Relaxed structures from a DFT study of an N vacancy near the interface of SiO2 on GaN(1-100)

They can include metastable forms and reference structures, such as a clean host or a free molecule. Learned potentials proposed many of the starting structures, and made any amorphous part.

A periodic cell (Ga160H8N159O140Si70, net moment 1 μB), relaxed in HSE06:
537
Lattice="12.7344 10.3688 0 -12.7344 10.3688 0 -0.7418 0.9081 25.2844" pbc="T T T"
N -1.842 4.693 0.428
N -1.848 15.061 0.419
Ga -1.846 2.72 0.591
Ga 1.383 8.035 0.614
N 10.829 9.875 0.634
N -11.278 10.03 0.62
N 1.452 10.028 0.611
Ga -1.839 13.088 0.6
N 4.569 15.204 0.638
Ga -1.814 18.291 0.649
Ga 1.387 18.407 0.609
Ga 1.402 2.787 0.737
N -5.025 4.605 0.705
N 1.396 4.736 0.693
N 4.564 4.828 0.653
Ga -1.805 7.921 0.667
Ga -5.005 8.016 0.707
Ga 7.727 8.009 0.697
N -1.89 9.878 0.655
Ga 1.399 13.156 0.695
N -5.028 14.972 0.71
N 1.395 15.107 0.675
Ga 4.543 8.05 0.806
Ga -8.196 8.058 0.821
N 4.612 10.006 0.831
Ga 4.585 13.245 0.808
N -8.136 10.015 0.865
N -5.05 9.985 0.922
N 7.684 9.979 0.901
Ga 7.72 13.059 0.94
Ga -8.175 13.247 0.886
Ga -5.016 13.062 0.959
Ga -0.24 0.211 1.48
Ga -3.4 5.357 1.548
Ga -0.25 5.393 1.496
Ga -0.223 10.602 1.503
Ga -3.402 15.723 1.548
Ga -0.258 15.777 1.467
N -0.244 2.161 1.563
Ga 2.965 5.484 1.608
N -3.4 7.305 1.633
N -0.19 7.351 1.605
N -0.231 12.552 1.579
Ga 2.963 15.847 1.602
N -3.401 17.671 1.627
N -0.194 17.724 1.575
Ga -6.569 5.424 1.657
Ga 6.165 5.422 1.663
N -6.583 7.367 1.694
N 2.912 7.425 1.679
N 6.151 7.365 1.691
Ga -3.394 10.572 1.732
Ga 2.978 10.644 1.697
Ga 9.333 10.569 1.718
Ga -9.773 10.665 1.731
N -3.339 12.516 1.731
N 9.392 12.514 1.722
N 2.976 12.595 1.689
N 2.909 17.791 1.685
Ga 6.137 10.632 1.836
N -9.796 12.617 1.812
N 6.104 12.572 1.835
Ga -6.599 10.633 1.858
N -6.628 12.571 1.86
N -0.274 20.276 3.337
Ga -0.207 2.703 3.427
N -0.2 4.707 3.377
N -3.38 4.767 3.42
N 2.982 4.846 3.449
Ga -0.205 8.005 3.431
N -0.212 9.968 3.38
Ga -0.227 13.186 3.419
N -3.39 15.134 3.421
N -0.234 15.149 3.35
N 2.97 15.175 3.438
Ga -0.225 18.332 3.413
Ga -3.37 2.816 3.514
Ga -9.812 8.032 3.513
Ga -6.581 7.995 3.531
Ga -3.383 7.958 3.472
Ga 2.94 8.024 3.508
Ga 6.155 8 3.527
Ga 9.341 7.96 3.465
N -3.386 9.919 3.533
N 9.329 9.917 3.519
N -9.808 10.002 3.532
N 2.962 9.981 3.505
Ga -3.363 13.183 3.526
Ga 2.964 13.219 3.507
N -6.58 15.169 3.505
N 6.152 15.17 3.498
N -6.597 9.943 3.626
N 6.141 9.948 3.61
Ga -6.579 13.22 3.628
Ga 6.145 13.22 3.608
Ga 2.929 2.894 3.667
Ga -1.773 5.39 4.349
Ga -11.481 10.647 4.317
Ga 1.349 15.789 4.341
N -1.79 2.157 4.411
Ga -4.963 5.417 4.392
Ga 1.36 5.436 4.353
Ga 4.558 5.454 4.416
N -1.773 7.347 4.389
N -8.206 7.391 4.426
N -4.974 7.361 4.424
N 1.351 7.386 4.418
N 4.54 7.396 4.433
N 7.757 7.362 4.424
Ga -1.775 10.588 4.385
Ga 1.349 10.615 4.375
Ga 10.938 10.566 4.375
N -1.773 12.545 4.415
N 1.354 12.571 4.382
N 7.771 12.554 4.445
Ga -4.964 15.787 4.397
Ga -1.795 15.774 4.35
Ga 4.544 15.812 4.402
N -1.794 17.719 4.392
N 1.341 17.739 4.409
Ga -8.208 10.615 4.473
Ga -4.968 10.59 4.461
Ga 4.536 10.616 4.46
Ga 7.76 10.594 4.452
N -4.953 12.55 4.459
N -8.174 12.563 4.49
N 4.535 12.571 4.46
Ga 1.479 2.879 6.128
Ga -1.77 2.827 6.228
N -4.968 4.782 6.232
N -1.791 4.781 6.203
N 1.372 4.833 6.209
Ga -1.777 8.002 6.232
N -11.367 9.998 6.176
N -1.781 9.957 6.224
N 1.37 9.974 6.217
N 10.954 9.959 6.22
Ga -1.789 13.194 6.241
Ga 1.365 13.201 6.22
N -1.794 15.15 6.204
N -4.966 15.152 6.238
N 1.365 15.157 6.192
N 4.56 15.167 6.239
Ga -1.779 18.373 6.232
Ga 1.367 18.397 6.234
N 4.57 4.799 6.251
Ga -8.188 8.016 6.269
Ga -4.975 8.006 6.261
Ga 1.372 8.018 6.255
Ga 4.552 8.025 6.273
Ga 7.761 8.009 6.259
N -8.185 9.964 6.283
N -4.972 9.957 6.282
N 4.548 9.974 6.277
N 7.761 9.962 6.275
Ga -8.156 13.212 6.296
Ga -4.956 13.197 6.28
Ga 4.556 13.212 6.274
Ga 7.777 13.198 6.268
N -0.143 2.213 7.081
Ga 2.966 5.447 7.149
Ga -12.928 10.623 7.131
N 2.954 12.566 7.147
Ga -0.213 15.796 7.144
Ga 2.95 15.804 7.135
Ga 6.168 15.794 7.149
Ga -3.373 5.418 7.151
Ga -0.215 5.433 7.151
N -6.586 7.375 7.167
N -3.366 7.369 7.156
N -0.2 7.385 7.206
N 2.959 7.396 7.207
N 6.153 7.38 7.171
Ga -9.787 10.612 7.152
Ga -6.58 10.605 7.167
Ga -3.367 10.601 7.16
Ga -0.205 10.602 7.159
Ga 2.949 10.611 7.165
Ga 6.154 10.61 7.162
Ga 9.368 10.603 7.152
N -9.752 12.561 7.164
N -6.552 12.562 7.18
N -3.368 12.557 7.189
N -0.211 12.557 7.158
N 6.17 12.567 7.161
N 9.376 12.56 7.173
Ga -6.56 15.799 7.159
Ga -3.372 15.788 7.157
N -3.367 17.74 7.157
N -0.195 17.751 7.195
N 2.945 17.76 7.194
Ga -0.193 2.84 8.937
N -3.376 4.784 8.993
N -0.213 4.795 8.988
N 2.963 4.799 8.977
Ga -6.589 8.014 9.004
Ga -3.359 8.014 8.986
Ga 6.148 8.018 9.008
N -9.778 9.971 8.981
N -6.585 9.964 8.987
N -3.376 9.97 8.991
N -0.201 9.967 8.992
N 2.959 9.975 8.994
N 6.149 9.968 8.983
N 9.359 9.973 8.983
Ga -9.763 13.209 8.976
Ga -6.558 13.21 9.003
Ga -3.384 13.202 9.025
Ga -0.219 13.205 8.981
Ga 2.964 13.208 8.967
Ga 6.172 13.21 8.989
Ga 9.355 13.203 9.01
N -6.557 15.164 8.999
N -3.376 15.153 8.999
N -0.216 15.163 8.987
N 2.957 15.167 8.967
N 6.175 15.163 8.989
Ga -3.359 18.385 8.985
Ga -0.176 18.392 9.045
N -0.197 20.344 8.967
Ga -0.178 8.019 9.058
Ga 2.96 8.03 9.062
Ga 2.956 18.395 9.051
N -1.775 2.204 9.907
N 1.376 2.181 9.853
Ga -4.96 5.406 9.931
Ga -1.799 5.411 9.946
Ga 4.565 5.443 9.88
Ga 1.376 5.458 9.906
N -4.966 7.359 9.857
N -1.777 7.366 9.95
N 7.77 7.36 9.86
Ga -11.352 10.584 9.925
Ga -8.182 10.594 9.902
Ga -4.992 10.623 9.874
Ga -1.784 10.609 9.91
Ga 1.382 10.584 9.937
Ga 4.555 10.596 9.906
Ga 7.744 10.625 9.868
Ga 10.956 10.612 9.892
N 1.374 12.549 9.86
N -8.159 12.555 9.872
N -1.793 12.57 9.942
N 4.572 12.557 9.863
N 7.751 12.581 9.942
Ga -4.959 15.776 9.939
Ga -1.798 15.784 9.948
Ga 1.373 15.826 9.904
Ga 4.561 15.81 9.87
N -1.774 17.739 9.944
N -8.184 7.391 9.974
N 4.555 7.393 9.982
N -4.984 12.58 9.958
N 1.404 7.402 10.079
N 1.401 17.772 10.072
Ga 1.379 2.873 11.63
Ga -4.958 8.034 11.642
Ga 7.778 8.037 11.642
Ga 1.381 13.242 11.636
N 1.366 4.836 11.714
N 4.567 4.804 11.681
N -11.346 9.934 11.747
N -8.2 9.959 11.721
N -5.009 9.978 11.671
N -1.782 9.953 11.724
N 4.537 9.961 11.725
N 7.726 9.981 11.666
N 10.956 9.957 11.708
Ga -8.175 13.215 11.669
Ga 4.559 13.216 11.662
N 1.365 15.205 11.713
N 4.565 15.173 11.672
Ga -1.78 2.849 11.751
N -4.942 4.776 11.791
N -1.824 4.796 11.797
Ga -8.157 8.025 11.839
Ga -1.774 8.005 11.771
Ga 4.581 8.026 11.846
N 1.389 9.934 11.759
Ga -5.014 13.203 11.819
Ga -1.788 13.219 11.778
Ga 7.722 13.204 11.804
N -4.941 15.146 11.8
N -1.822 15.168 11.801
Ga -1.771 18.377 11.765
Ga 1.414 8.014 12.015
Ga 1.414 18.384 12.007
N -9.784 12.597 12.511
N 2.955 12.598 12.513
N -0.16 2.148 12.602
N -6.482 7.333 12.602
N 6.256 7.334 12.607
N -3.411 7.42 12.644
Ga -3.405 10.581 12.59
Ga 9.333 10.584 12.577
N -3.389 12.515 12.642
N -0.158 12.517 12.612
N 9.351 12.516 12.616
Ga 6.151 15.746 12.643
Ga 2.989 15.78 12.648
N -3.407 17.795 12.642
Ga -0.21 5.369 12.744
Ga 2.988 5.412 12.654
Ga -6.598 10.544 12.66
Ga -0.199 10.547 12.691
Ga 6.141 10.548 12.659
Ga -9.772 10.616 12.708
Ga 2.966 10.617 12.714
N -6.638 12.507 12.725
N 6.1 12.511 12.716
Ga -6.583 15.746 12.654
Ga -0.208 15.74 12.746
Ga -0.198 20.917 12.68
Ga -3.388 5.439 12.807
Ga -3.385 15.814 12.809
N -0.239 7.323 12.905
N -0.238 17.695 12.9
N 3.107 7.37 13.103
N 3.104 17.738 13.096
H -3.358 12.784 13.625
H 9.39 12.79 13.598
O 2.891 14.815 14.147
Si 0.037 2.761 14.234
O -0.188 4.339 14.242
O 2.881 4.444 14.151
Si -6.36 7.964 14.247
Si 6.38 7.97 14.249
Si -3.516 8.179 14.249
O -6.638 9.533 14.178
O 6.102 9.538 14.179
O -3.57 9.771 14.183
O 9.169 9.779 14.174
H -9.853 10.279 14.189
H 2.891 10.283 14.197
Si 0.046 13.134 14.241
Si -9.843 13.229 14.154
Si 2.901 13.232 14.155
O -0.177 14.712 14.245
O -6.748 14.772 14.179
O 5.991 14.777 14.171
Si -3.511 18.556 14.245
O -0.228 9.613 14.263
Si -6.981 13.204 14.328
Si 5.762 13.209 14.321
O -0.224 19.986 14.254
Si -0.585 8.077 14.51
Si -0.582 18.451 14.505
O -3.283 5.042 14.588
O -3.263 15.418 14.587
O 1.506 2.298 14.771
O -8.467 12.719 14.81
O 1.516 12.672 14.777
O 4.279 12.722 14.808
O -7.522 7.076 14.934
O 5.218 7.082 14.939
Si 3.642 7.485 14.883
O -4.904 7.601 14.881
O 7.837 7.609 14.881
O -2.128 7.753 14.931
Si 3.637 17.85 14.876
O -2.125 18.132 14.93
O -1.083 1.93 15.044
O -1.074 12.307 15.056
O -6.081 12.522 15.446
O 6.671 12.533 15.435
O -9.043 8.913 15.674
O 3.698 8.916 15.683
O 2.857 6.452 15.838
O 0.16 7.391 15.757
O 2.85 16.819 15.832
O 0.162 17.764 15.752
Si -3.382 4.719 16.159
Si -3.374 15.091 16.156
O -4.842 4.15 16.518
O -4.833 14.509 16.489
Si -1.373 2.301 16.585
O -2.361 3.542 16.582
Si -1.364 12.679 16.596
O -2.346 13.926 16.594
Si -5.469 13.085 16.824
Si 7.26 13.086 16.827
O -4.493 11.866 17.149
O 8.236 11.867 17.152
O 0.022 2.724 17.262
O -3.119 5.875 17.253
Si -8.84 9.16 17.28
Si 3.899 9.164 17.289
O 0.032 13.096 17.274
O -3.138 16.25 17.253
Si 0.097 7.589 17.376
O -1.963 11.416 17.398
O 10.766 11.408 17.391
Si 0.093 17.956 17.372
Si 2.788 6.418 17.468
Si 2.782 16.784 17.462
O 0.4 9.163 17.587
O -9.946 10.287 17.639
O 2.793 10.291 17.65
O 0.393 19.53 17.588
O 1.247 6.589 17.924
O 1.243 16.956 17.92
O -9.106 7.705 17.954
O 3.631 7.708 17.962
O -7.456 9.63 17.999
O 5.281 9.632 18.013
O 3.42 5.101 18.149
O 6.283 13.335 18.071
O -6.43 13.358 18.075
O 3.409 15.464 18.142
O -1.251 7.289 18.189
Si -3.372 11.458 18.191
Si 9.361 11.462 18.191
O -1.255 17.65 18.182
Si -11.294 9.986 18.482
Si 1.442 9.987 18.487
Si -2.617 6.549 18.625
Si -2.624 16.918 18.624
Si 0.436 2.506 18.804
O -3.698 10.034 18.793
O 9.028 10.043 18.801
Si 0.435 12.874 18.819
O 1.654 3.46 19.102
O -3.796 7.526 19.13
O -11.919 11.336 19.058
O 0.818 11.335 19.067
O 1.647 13.833 19.132
O -3.796 17.901 19.132
Si 3.104 4.037 19.337
O -3.312 12.609 19.327
O 9.429 12.621 19.319
Si 3.098 14.415 19.345
O -8.574 13.201 19.392
O 4.154 13.21 19.411
Si -6.991 12.948 19.521
Si 5.735 12.946 19.529
Si -7.106 9.866 19.591
Si 5.625 9.861 19.607
O 1.846 9.006 19.68
O 1.849 19.378 19.676
O -0.771 2.943 19.763
Si -4.181 8.915 19.831
Si 8.554 8.919 19.837
O -6.685 11.404 19.819
O 6.03 11.403 19.845
O -0.779 13.303 19.77
O -2.303 5.623 19.941
O -2.312 15.986 19.935
O -5.795 9 20.034
O 6.941 9.003 20.048
Si -2.13 2.406 20.423
Si -2.138 12.766 20.431
O -8.421 9.598 20.517
O 4.311 9.572 20.531
O -6.342 13.792 20.747
O 6.401 13.799 20.741
O 3.111 4.699 20.801
Si -9.811 8.808 20.843
Si 2.916 8.788 20.848
O 3.11 15.096 20.799
O 3.318 7.25 20.945
O -1.846 11.288 20.973
O 10.893 11.293 20.959
O 3.34 17.644 20.95
O -4.567 5.339 21.165
O 5.469 5.817 21.236
O -3.317 9.108 21.203
O 9.428 9.11 21.203
O -4.577 15.706 21.16
O 5.479 16.192 21.232
Si -2.968 5.091 21.328
Si -2.978 15.456 21.322
O -2.636 3.511 21.477
Si 3.872 5.89 21.54
O -2.648 13.876 21.478
Si -6.047 15.16 21.549
Si 6.695 15.164 21.548
Si 3.883 16.278 21.537
O -0.687 8.991 21.785
Si -2.031 9.915 21.797
O -0.671 19.379 21.777
Si -2.022 20.291 21.787
O -10.676 9.198 22.14
O 2.049 9.169 22.145
O -2.39 5.762 22.72
O -2.399 16.129 22.711
Si 0.572 9.294 22.797
Si 0.582 19.686 22.794
O 3.479 5.777 23.117
O -12.431 10.898 23.138
O 0.295 10.875 23.131
O 3.488 16.167 23.114
O -6.031 15.044 23.171
O 6.707 15.054 23.171
O -2.236 10.414 23.312
O 10.51 10.424 23.302
O -4.543 11.045 23.849
O 8.192 11.038 23.821
O -7.332 11.088 23.924
O 5.41 11.069 23.892
O -10.112 11.252 23.871
O 2.614 11.258 23.857
O -4.461 6.606 23.967
O -4.473 16.967 23.962
Si -2.856 6.459 24.116
O -7.105 6.818 24.145
O 5.619 6.801 24.149
Si -2.867 16.824 24.107
O 0.547 8.433 24.159
O 0.557 18.818 24.15
Si -5.835 5.855 24.261
Si -3.005 11.393 24.298
Si 9.724 11.395 24.281
Si -11.639 11.661 24.29
Si 1.082 11.654 24.274
Si -5.842 16.212 24.263
O -2.665 2.588 24.366
O 0.818 2.857 24.417
Si 4.029 6.6 24.383
O -2.29 7.913 24.388
O -2.656 12.953 24.377
O 0.776 13.215 24.378
Si 4.038 16.992 24.378
O -2.301 18.28 24.371
O -9.258 8.099 24.538
O 3.467 8.078 24.534
H -5.704 8.736 24.476
H 7.027 8.723 24.467
Si 6.844 11.533 24.544
Si -8.727 11.678 24.545
Si 4.016 11.668 24.508
Si -5.892 11.542 24.568
O -8.716 13.268 24.622
O 4.062 13.26 24.552
O -5.809 13.113 24.679
O 6.934 13.104 24.663
H 0.68 5.967 25.008
H 0.686 16.348 24.994
